Relaxed point defects in Mg2InSbN4 (Pmn21)

Each is one defect in a periodic cell, named by the atoms that it adds and removes. Nearby atoms may have rearranged, and its site needn't be the most stable one. Unless it was free, the lattice is the bulk crystal's, which may come from another functional.

One interstitial Si atom (In8Mg16N32Sb8Si), relaxed in r2SCAN with the lattice free:
65
Lattice="-6.817 -6.0578 -5.5216 6.817 -6.0484 5.5114 -6.817 -6.0484 5.5114" pbc="T T T"
Mg -5.088 -7.188 -2.837
N -3.407 -8.268 -2.24
N -4.886 -5.212 -2.236
N -6.756 -8.073 -2.06
Sb -6.73 -8.106 -0.079
In -3.407 -8.14 -0.062
Mg -5.045 -5.107 -0.06
Mg -1.769 -5.107 -0.06
Mg -11.943 -11.162 0.034
Mg -8.505 -11.162 0.034
Mg -5.145 -11.114 0.009
Mg -1.669 -11.115 0.009
Sb -0.065 -2.009 -0.016
N -0.077 -3.946 0.506
N -6.835 -9.995 0.567
N 0.021 -9.995 0.567
N -3.407 -10.181 0.686
N -5.165 -7.101 0.654
N -1.649 -7.101 0.654
N -10.224 -10.325 0.849
N -5.312 -13.036 0.853
N -1.502 -13.036 0.853
N -3.407 -4.151 0.864
Si -10.224 -10.674 2.542
Mg 1.464 -6.754 2.459
Mg -8.543 -13.236 2.674
In -6.938 -10.122 2.727
Sb -3.407 -10.104 2.679
In 0.124 -10.122 2.727
In -0.065 -3.995 2.706
Mg -5.114 -7.13 2.771
Mg -1.7 -7.13 2.771
Sb -3.407 -4.193 2.855
Mg -5.181 -13.074 3.003
Mg -1.633 -13.074 3.003
N -3.407 -14.309 3.313
N -8.745 -11.26 3.275
N -3.407 -8.205 3.306
N -5.041 -11.025 3.37
N -1.773 -11.025 3.37
N 1.719 -4.967 3.419
N -6.875 -14.121 3.452
N -6.97 -8.039 3.471
N 0.156 -8.039 3.471
N -5.056 -5.136 3.459
N -1.759 -5.136 3.459
Sb 3.41 -8.523 3.701
Sb -6.902 -14.154 5.432
Mg -5.147 -11.038 5.434
Mg -1.667 -11.038 5.434
In -3.407 -8.161 5.485
Sb 0.068 -8.057 5.495
In -3.407 -14.189 5.778
N -5.34 -13.051 5.885
N -1.474 -13.051 5.885
N 0.08 -9.995 6.017
N -5.215 -7.14 6.092
N -1.599 -7.14 6.092
N -3.407 -10.201 6.233
In 3.41 -7.982 6.351
N -3.407 -13.288 7.798
Mg -1.461 -12.802 7.97
Sb -3.407 -10.185 8.237
In 0.068 -10.043 8.217
N -1.716 -11.015 8.931
